Relaxed structures from a DFT study of a free-standing 0.42 nm diameter [110] nanowire of CoSi (P213); 8 atoms per repeat

They can include metastable forms, forms that only their symmetry keeps from distorting, and reference structures, such as a clean host or a free molecule. Many lattices were held, and may come from another functional.

A wire (4 Co and 4 Si atoms), relaxed in PBEsol:
8
Lattice="6.1989 0 0 0 15.3 0 0 -7.65 13.2502" pbc="T F F"
Co 0.897 3.33 4.955
Si 5.128 3.081 5.905
Co 2.998 3.862 5.977
Si 4.687 5.419 6.448
Si 1.43 2.304 6.769
Co 0.713 4.408 6.918
Co 4.794 3.911 7.939
Si 2.6 4.284 8.09

A wire (4 Co and 4 Si atoms), relaxed in r2SCAN:
8
Lattice="6.1989 0 0 0 15.3 0 0 -7.65 13.2502" pbc="T F F"
Co 0.916 3.322 4.948
Si 5.151 3.094 5.912
Co 3.012 3.858 5.974
Si 4.697 5.412 6.465
Si 1.424 2.311 6.771
Co 0.703 4.429 6.895
Co 4.762 3.901 7.949
Si 2.581 4.273 8.086

A wire (4 Co and 4 Si atoms, net moment 6 μB), relaxed in r2SCAN:
8
Lattice="6.1989 0 0 0 15.3 0 0 -7.65 13.2502" pbc="T F F"
Co 0.49 3.972 5.089
Si 4.883 2.636 5.635
Co 2.875 3.492 6.23
Si 4.838 5.011 6.192
Si 0.872 2.517 6.852
Co 0.953 4.748 7.194
Co 5.133 3.468 7.815
Si 3.201 4.756 7.992
